Relaxed structures from a DFT study of interstitial H at the perfect basal screw dislocation in AlN (P63mc)

They can include metastable forms and reference structures, such as a clean host or a free molecule. Learned potentials proposed many of the starting structures, and made any amorphous part.

The defect in the dipole's cell (Al288HN288, charge -2, net moment 1 μB), relaxed in r2SCAN:
577
Lattice="16.2484 -14.9327 1.5532 16.1962 14.9327 -1.5536 0 0 12.4276" pbc="T T T"
N 22.727 7.157 -0.677
Al 10.136 7.744 -0.578
Al 20.938 7.764 -0.489
N 20.938 9.664 -0.464
N 20.925 4.711 -0.39
Al 11.944 5.278 -0.38
N 11.936 7.171 -0.43
N 17.323 7.188 -0.372
Al 15.529 7.774 -0.359
N 15.531 9.668 -0.357
Al 11.934 10.239 -0.436
Al 17.325 10.261 -0.357
N 15.535 4.694 -0.282
Al 17.325 5.292 -0.299
N 17.323 12.155 -0.287
Al 15.529 12.745 -0.258
N 11.93 2.191 -0.161
Al 20.915 2.808 -0.239
N 17.318 2.206 -0.131
Al 15.53 2.796 -0.136
N 15.565 -0.291 0.115
Al 17.354 0.307 0.088
N 20.953 -0.31 0.186
Al 11.956 0.29 0.157
N 3.772 2.202 0.182
Al 29.061 2.796 0.178
N 17.357 -2.775 0.29
Al 15.564 -2.188 0.264
N 10.2 -0.311 0.35
Al 22.742 0.291 0.322
N 25.422 2.184 0.329
N 11.963 -2.799 0.355
Al 20.977 -2.206 0.401
Al 10.175 -2.196 0.499
Al 7.445 2.785 0.521
N 10.164 -5.278 0.614
N 7.439 4.684 0.591
Al 25.45 5.265 0.583
Al 22.759 -4.711 0.665
N 22.733 -2.845 0.683
Al 6.537 -4.678 0.919
N 23.665 4.687 0.946
Al 23.644 7.753 0.85
N 26.397 -5.303 0.965
N 6.522 -2.78 0.95
Al 23.668 2.784 0.999
Al 9.226 5.262 0.964
N 9.219 7.157 0.958
Al 26.403 -2.212 1.089
N 20.019 7.19 1.08
Al 12.836 7.765 1.131
N 12.842 9.656 1.125
Al 20.026 10.253 1.106
N 28.198 -2.806 1.219
Al 4.733 -2.2 1.167
N 9.181 2.186 1.241
N 12.848 4.687 1.2
Al 20.021 5.295 1.163
N 14.632 7.18 1.195
Al 18.226 7.776 1.172
N 18.228 9.671 1.186
Al 14.63 10.255 1.199
N 26.463 -0.328 1.301
Al 6.482 0.325 1.296
N 18.226 4.704 1.26
Al 14.636 5.284 1.257
N 14.636 12.149 1.282
Al 18.226 12.743 1.273
N 4.718 -0.303 1.371
N 31.781 -0.29 1.444
Al 28.197 0.293 1.432
N 14.627 2.198 1.434
N 19.985 2.204 1.355
Al 12.838 2.793 1.378
Al 18.214 2.803 1.401
Al 1.121 0.305 1.462
Al 14.653 0.298 1.65
N 14.657 -12.73 1.671
Al 18.242 -12.131 1.698
N 12.876 -0.301 1.725
N 18.249 -0.289 1.672
Al 20.038 0.312 1.68
N 28.163 2.198 1.724
N 18.256 -10.233 1.841
Al 14.664 -9.647 1.847
N 14.662 -2.784 1.833
Al 18.259 -2.187 1.838
Al 4.684 2.807 1.779
N 12.876 -10.239 1.906
Al 20.048 -9.641 1.933
N 14.66 -7.75 1.912
Al 18.256 -7.157 1.934
N 18.257 -5.263 1.925
Al 14.661 -4.679 1.913
Al 12.867 -2.196 1.879
Al 9.221 0.274 1.896
N 6.434 2.175 1.939
Al 26.377 2.791 1.879
N 20.047 -7.749 2.027
Al 12.863 -7.166 1.978
N 12.869 -5.273 1.993
Al 20.056 -4.677 2.004
N 20.041 -2.782 1.951
N 9.239 -2.785 2.096
N 23.737 -0.304 2.096
N 26.383 4.687 2.094
Al 6.506 5.267 2.135
N 9.244 -7.763 2.156
N 23.684 -5.294 2.237
Al 9.249 -4.685 2.182
Al 23.682 -2.183 2.212
Al 23.674 -7.185 2.256
N 7.455 -5.273 2.446
N 22.725 7.175 2.431
Al 25.473 -4.693 2.492
Al 7.456 -2.191 2.491
Al 22.728 5.273 2.503
Al 10.132 7.759 2.525
N 25.466 -2.8 2.598
N 10.158 4.68 2.563
Al 20.932 7.769 2.614
N 20.936 9.667 2.642
N 3.82 -2.784 2.72
N 7.502 -0.3 2.7
N 22.655 2.188 2.696
N 20.926 4.714 2.716
Al 11.941 5.282 2.727
N 11.931 7.177 2.678
N 17.323 7.188 2.734
Al 15.529 7.774 2.747
Al 11.931 10.246 2.67
Al 17.326 10.26 2.749
Al 29.088 -2.194 2.797
Al 25.435 0.264 2.828
Al 10.15 2.793 2.783
N 15.534 4.695 2.825
Al 17.324 5.293 2.805
N 15.532 9.668 2.751
N 17.324 12.155 2.82
N 11.93 2.191 2.945
Al 20.906 2.812 2.858
Al 15.53 12.746 2.85
N 2.025 -0.292 2.989
N 29.11 -0.298 2.965
Al 3.809 0.312 2.974
Al 30.88 0.303 3.02
N 17.308 2.206 2.977
Al 15.523 2.797 2.971
N 17.344 -12.729 3.228
Al 15.557 -12.135 3.24
N 15.555 -0.291 3.223
Al 17.34 0.308 3.194
N 20.935 -0.296 3.296
Al 11.956 0.29 3.263
N 3.773 2.202 3.289
Al 29.066 2.799 3.286
N 15.566 -10.237 3.386
Al 17.357 -9.642 3.402
N 17.35 -2.777 3.399
Al 15.559 -2.189 3.372
Al 22.698 0.344 3.419
N 25.409 2.197 3.425
N 20.955 -10.228 3.486
Al 11.97 -9.649 3.485
N 11.958 -7.751 3.54
N 17.354 -7.746 3.479
Al 15.56 -7.159 3.467
N 15.562 -5.265 3.469
Al 17.357 -4.672 3.468
N 11.965 -2.797 3.461
Al 20.961 -2.196 3.504
N 10.2 -0.311 3.456
Al 20.961 -7.164 3.597
N 20.964 -5.268 3.577
Al 11.961 -4.688 3.553
Al 10.175 -2.195 3.604
Al 7.446 2.787 3.63
Al 10.159 -7.169 3.691
N 10.166 -5.271 3.72
N 22.742 -2.786 3.748
N 7.44 4.685 3.699
Al 25.453 5.28 3.687
N 22.751 -7.768 3.782
Al 22.762 -4.677 3.755
Al 6.536 -4.676 4.024
N 23.664 4.707 4.045
Al 23.644 7.768 3.958
N 26.388 -5.279 4.064
N 6.522 -2.778 4.056
Al 23.669 2.811 4.092
Al 9.225 5.269 4.069
N 9.215 7.169 4.062
Al 26.395 -2.188 4.191
N 20.017 7.193 4.185
Al 12.833 7.771 4.238
N 12.838 9.663 4.231
Al 20.025 10.258 4.212
N 28.186 -2.795 4.322
Al 4.734 -2.198 4.273
N 9.181 2.185 4.349
N 12.845 4.69 4.306
Al 20.017 5.299 4.267
N 14.629 7.183 4.301
Al 18.224 7.778 4.278
N 18.228 9.673 4.293
Al 14.628 10.258 4.305
N 26.425 -0.303 4.371
Al 6.483 0.326 4.403
N 18.222 4.707 4.366
Al 14.632 5.288 4.362
N 14.63 12.153 4.387
Al 18.227 12.745 4.38
N 4.719 -0.302 4.477
Al 28.179 0.297 4.528
N 14.62 2.199 4.541
N 19.981 2.213 4.455
Al 12.834 2.795 4.485
Al 18.206 2.808 4.504
N 31.784 -0.29 4.554
Al 1.123 0.307 4.571
N 14.66 -12.729 4.779
Al 18.244 -12.13 4.804
N 12.871 -0.301 4.833
N 18.236 -0.287 4.778
Al 14.647 0.299 4.757
Al 20.014 0.323 4.782
N 28.158 2.202 4.824
N 18.257 -10.231 4.948
N 14.66 -2.783 4.942
Al 18.253 -2.187 4.945
Al 4.684 2.809 4.885
N 12.88 -10.237 5.013
Al 14.668 -9.645 4.955
Al 20.05 -9.637 5.04
N 14.662 -7.749 5.02
Al 18.257 -7.155 5.041
N 18.258 -5.261 5.032
Al 14.661 -4.678 5.021
Al 12.866 -2.195 4.987
Al 9.221 0.273 5.004
N 6.434 2.176 5.046
Al 26.374 2.801 4.977
N 20.048 -7.744 5.133
Al 12.865 -7.163 5.085
N 12.869 -5.271 5.1
Al 20.056 -4.673 5.112
N 20.041 -2.777 5.058
N 23.73 -0.299 5.075
N 9.24 -2.781 5.202
N 26.384 4.696 5.192
Al 6.506 5.272 5.241
N 9.244 -7.751 5.261
N 23.678 -5.269 5.335
Al 9.25 -4.678 5.289
Al 23.677 -2.186 5.304
Al 23.67 -7.17 5.359
N 22.721 7.192 5.534
N 7.456 -5.263 5.553
Al 25.471 -4.675 5.599
Al 7.455 -2.19 5.598
Al 22.724 5.297 5.603
Al 10.129 7.766 5.63
N 25.461 -2.777 5.701
N 22.655 2.195 5.734
N 10.158 4.682 5.668
Al 20.929 7.779 5.719
N 20.934 9.674 5.747
N 3.82 -2.78 5.827
N 7.502 -0.3 5.807
N 20.925 4.723 5.822
Al 11.94 5.285 5.834
N 11.928 7.181 5.784
N 17.32 7.192 5.839
Al 11.928 10.253 5.776
Al 29.082 -2.187 5.903
Al 25.431 0.281 5.929
Al 10.15 2.794 5.89
N 15.529 4.697 5.93
Al 17.318 5.298 5.909
Al 15.526 7.777 5.853
N 15.531 9.671 5.856
Al 17.325 10.263 5.855
N 17.322 12.157 5.925
Al 20.9 2.824 5.956
Al 15.529 12.748 5.956
N 2.026 -0.29 6.097
N 29.094 -0.292 6.065
Al 3.81 0.313 6.081
Al 30.872 0.304 6.124
N 11.929 2.191 6.054
N 17.297 2.207 6.078
Al 15.515 2.8 6.076
N 17.346 -12.728 6.334
Al 15.56 -12.133 6.347
N 15.549 -0.292 6.33
Al 17.329 0.31 6.3
N 20.93 -0.281 6.383
Al 11.956 0.29 6.372
Al 22.696 0.351 6.42
N 3.773 2.203 6.396
Al 29.068 2.802 6.387
N 15.569 -10.235 6.493
Al 17.359 -9.64 6.509
N 17.352 -2.776 6.508
Al 15.558 -2.189 6.48
N 25.398 2.211 6.509
N 20.956 -10.225 6.592
Al 11.972 -9.644 6.59
N 11.959 -7.746 6.646
N 17.356 -7.744 6.586
Al 15.562 -7.158 6.574
N 15.563 -5.263 6.576
Al 17.358 -4.671 6.576
N 11.965 -2.795 6.569
Al 20.958 -2.186 6.61
N 10.2 -0.311 6.565
Al 20.961 -7.159 6.704
N 20.963 -5.262 6.685
Al 11.962 -4.686 6.661
Al 10.175 -2.195 6.713
Al 7.444 2.786 6.735
Al 10.161 -7.16 6.798
N 10.167 -5.265 6.827
N 22.74 -2.773 6.844
N 7.439 4.684 6.804
Al 25.455 5.297 6.785
N 22.751 -7.761 6.885
Al 22.76 -4.667 6.862
Al 6.536 -4.675 7.134
Al 23.654 2.852 7.142
N 23.67 4.735 7.126
Al 23.64 7.76 7.072
N 26.384 -5.27 7.166
N 6.522 -2.777 7.164
Al 9.224 5.268 7.174
N 9.213 7.165 7.164
Al 26.389 -2.168 7.304
N 20.013 7.206 7.287
Al 12.833 7.772 7.344
N 12.839 9.664 7.333
Al 20.025 10.255 7.322
N 28.179 -2.787 7.427
Al 4.733 -2.199 7.381
N 12.847 4.689 7.412
Al 20.005 5.318 7.367
N 14.63 7.184 7.408
Al 18.22 7.783 7.385
N 18.225 9.676 7.4
Al 14.628 10.26 7.411
N 26.408 -0.284 7.478
Al 6.483 0.325 7.511
N 9.18 2.186 7.456
N 19.953 2.223 7.54
N 18.214 4.714 7.468
Al 14.634 5.288 7.471
N 14.631 12.155 7.492
Al 18.226 12.744 7.487
N 4.719 -0.302 7.585
Al 28.168 0.305 7.635
Al 12.836 2.794 7.593
Al 18.187 2.816 7.602
N 31.781 -0.287 7.657
Al 1.121 0.307 7.676
N 14.624 2.2 7.651
N 14.66 -12.728 7.882
Al 18.244 -12.129 7.912
N 12.874 -0.3 7.942
N 18.231 -0.288 7.879
Al 14.65 0.3 7.868
Al 19.995 0.337 7.87
N 28.164 2.209 7.92
Al 4.684 2.808 7.992
N 12.88 -10.233 8.116
N 18.257 -10.23 8.055
Al 14.668 -9.643 8.061
Al 20.05 -9.636 8.146
N 14.662 -7.747 8.127
Al 18.258 -7.153 8.149
N 18.261 -5.256 8.14
Al 14.662 -4.677 8.129
N 14.662 -2.782 8.051
Al 12.867 -2.196 8.096
Al 18.258 -2.186 8.054
N 23.713 -0.278 8.072
Al 9.221 0.274 8.111
Al 26.387 2.823 8.062
N 20.049 -7.743 8.239
Al 12.866 -7.161 8.193
N 12.87 -5.269 8.207
Al 20.06 -4.665 8.223
N 20.051 -2.766 8.17
N 6.434 2.175 8.152
N 9.239 -2.784 8.311
N 26.385 4.714 8.285
Al 6.506 5.269 8.346
N 9.244 -7.739 8.363
N 23.678 -5.267 8.439
Al 9.248 -4.684 8.4
Al 23.67 -2.16 8.416
Al 23.67 -7.167 8.465
N 22.724 7.162 8.647
N 7.452 -5.268 8.663
Al 25.469 -4.669 8.704
Al 7.455 -2.192 8.706
N 22.595 2.359 8.693
Al 22.726 5.244 8.722
Al 10.134 7.752 8.73
N 25.454 -2.769 8.804
N 10.158 4.683 8.774
Al 20.933 7.762 8.83
N 3.819 -2.782 8.935
N 7.502 -0.3 8.915
N 20.895 4.761 8.926
Al 11.943 5.281 8.94
N 11.933 7.174 8.889
N 17.323 7.192 8.949
N 20.936 9.664 8.856
Al 11.929 10.253 8.88
Al 29.082 -2.183 9.008
Al 10.15 2.795 8.996
Al 20.858 2.883 9.027
N 15.534 4.697 9.038
Al 17.323 5.297 9.021
Al 15.528 7.777 8.961
N 15.531 9.67 8.963
Al 17.324 10.263 8.963
N 17.322 12.157 9.033
Al 25.394 0.34 9.059
Al 15.528 12.747 9.062
N 2.025 -0.291 9.203
N 29.098 -0.288 9.164
Al 3.809 0.312 9.188
Al 30.872 0.306 9.228
N 11.929 2.191 9.161
N 17.312 2.21 9.192
Al 15.525 2.798 9.187
Al 22.604 0.538 9.258
N 17.344 -12.728 9.441
N 15.56 -0.29 9.44
Al 17.346 0.311 9.415
Al 15.556 -12.133 9.454
N 20.941 -0.259 9.461
Al 11.956 0.29 9.479
N 3.772 2.202 9.503
Al 29.058 2.799 9.497
N 15.567 -10.235 9.6
Al 17.357 -9.64 9.616
N 17.355 -2.773 9.617
Al 15.562 -2.187 9.588
N 25.469 2.257 9.585
N 20.955 -10.227 9.698
Al 11.972 -9.64 9.696
N 17.356 -7.744 9.692
Al 15.562 -7.158 9.682
N 15.565 -5.263 9.684
Al 17.36 -4.669 9.684
N 11.964 -2.798 9.677
Al 20.989 -2.17 9.721
N 10.2 -0.312 9.672
N 11.961 -7.744 9.753
Al 20.963 -7.16 9.81
N 20.969 -5.264 9.79
Al 11.96 -4.69 9.769
Al 10.175 -2.196 9.82
Al 7.445 2.786 9.842
Al 10.157 -7.176 9.911
N 10.165 -5.275 9.938
N 7.439 4.685 9.911
Al 25.434 5.24 9.9
N 22.752 -7.765 9.99
Al 22.765 -4.662 9.97
N 22.762 -2.766 9.968
Al 6.535 -4.678 10.242
Al 23.642 7.75 10.174
N 26.393 -5.292 10.257
N 6.521 -2.779 10.272
H 23.7 0.945 10.312
Al 23.649 2.66 10.258
N 23.652 4.634 10.256
Al 9.225 5.267 10.282
N 9.218 7.166 10.273
Al 26.382 -2.178 10.414
N 20.015 7.201 10.406
Al 12.834 7.767 10.45
N 12.838 9.659 10.439
Al 20.027 10.251 10.428
N 28.185 -2.788 10.529
Al 4.733 -2.199 10.488
N 12.849 4.687 10.519
Al 20.012 5.311 10.495
N 14.631 7.182 10.515
Al 18.223 7.781 10.495
N 18.226 9.674 10.507
Al 14.628 10.257 10.518
N 26.421 -0.286 10.566
Al 6.482 0.325 10.617
N 9.181 2.186 10.562
N 18.222 4.708 10.581
Al 14.636 5.286 10.578
N 14.632 12.151 10.6
Al 18.226 12.743 10.594
N 4.718 -0.303 10.692
Al 28.176 0.301 10.734
N 20.007 2.225 10.656
Al 12.838 2.793 10.699
Al 18.221 2.807 10.719
N 31.78 -0.288 10.763
Al 1.12 0.306 10.783
N 14.627 2.199 10.758
N 14.656 -12.727 10.99
Al 18.242 -12.131 11.019
N 12.876 -0.301 11.048
N 18.269 -0.28 10.988
Al 14.653 0.299 10.974
Al 20.065 0.331 11.002
N 28.16 2.201 11.041
Al 4.684 2.807 11.099
N 12.875 -10.236 11.225
N 18.256 -10.232 11.161
Al 14.665 -9.647 11.169
N 14.662 -7.749 11.234
N 18.262 -5.26 11.245
Al 14.661 -4.678 11.236
N 14.662 -2.783 11.156
Al 12.867 -2.197 11.202
Al 18.27 -2.181 11.158
Al 9.221 0.273 11.217
Al 26.366 2.788 11.192
Al 20.049 -9.64 11.252
N 20.048 -7.748 11.342
Al 12.865 -7.165 11.301
Al 18.258 -7.155 11.254
N 12.87 -5.272 11.315
Al 20.062 -4.672 11.324
N 20.057 -2.774 11.264
N 6.434 2.175 11.259
N 9.238 -2.785 11.418
N 26.378 4.684 11.414
N 9.238 -7.775 11.475
N 23.681 -5.279 11.548
Al 9.247 -4.685 11.506
Al 6.506 5.267 11.454
Al 23.67 -7.177 11.569
Al 23.727 -2.27 11.607
N 23.919 -0.521 11.724
N 7.454 -5.275 11.768
Al 25.495 -4.725 11.813
Al 7.455 -2.192 11.812
Al 22.736 5.24 11.817
N 25.527 -2.869 11.92
N 10.159 4.681 11.882
N 3.82 -2.785 12.042
N 7.502 -0.3 12.021
Al 29.082 -2.193 12.115
N 22.638 2.157 12.057
Al 10.151 2.793 12.103
Al 25.487 0.23 12.205
N 2.025 -0.292 12.31
N 29.097 -0.296 12.274
Al 3.808 0.312 12.294
Al 30.872 0.302 12.336
N 17.343 -12.729 12.548
Al 15.554 -12.135 12.561
N 15.565 -10.237 12.707
Al 17.356 -9.642 12.722
N 20.954 -10.227 12.806
Al 11.964 -9.652 12.805
N 17.355 -7.747 12.799
Al 15.561 -7.159 12.788
N 15.565 -5.264 12.79
Al 17.36 -4.671 12.789
N 11.957 -7.753 12.859
Al 20.957 -7.172 12.916
N 20.956 -5.281 12.897
Al 11.959 -4.691 12.875
Al 10.155 -7.18 13.011
N 22.752 -7.767 13.099
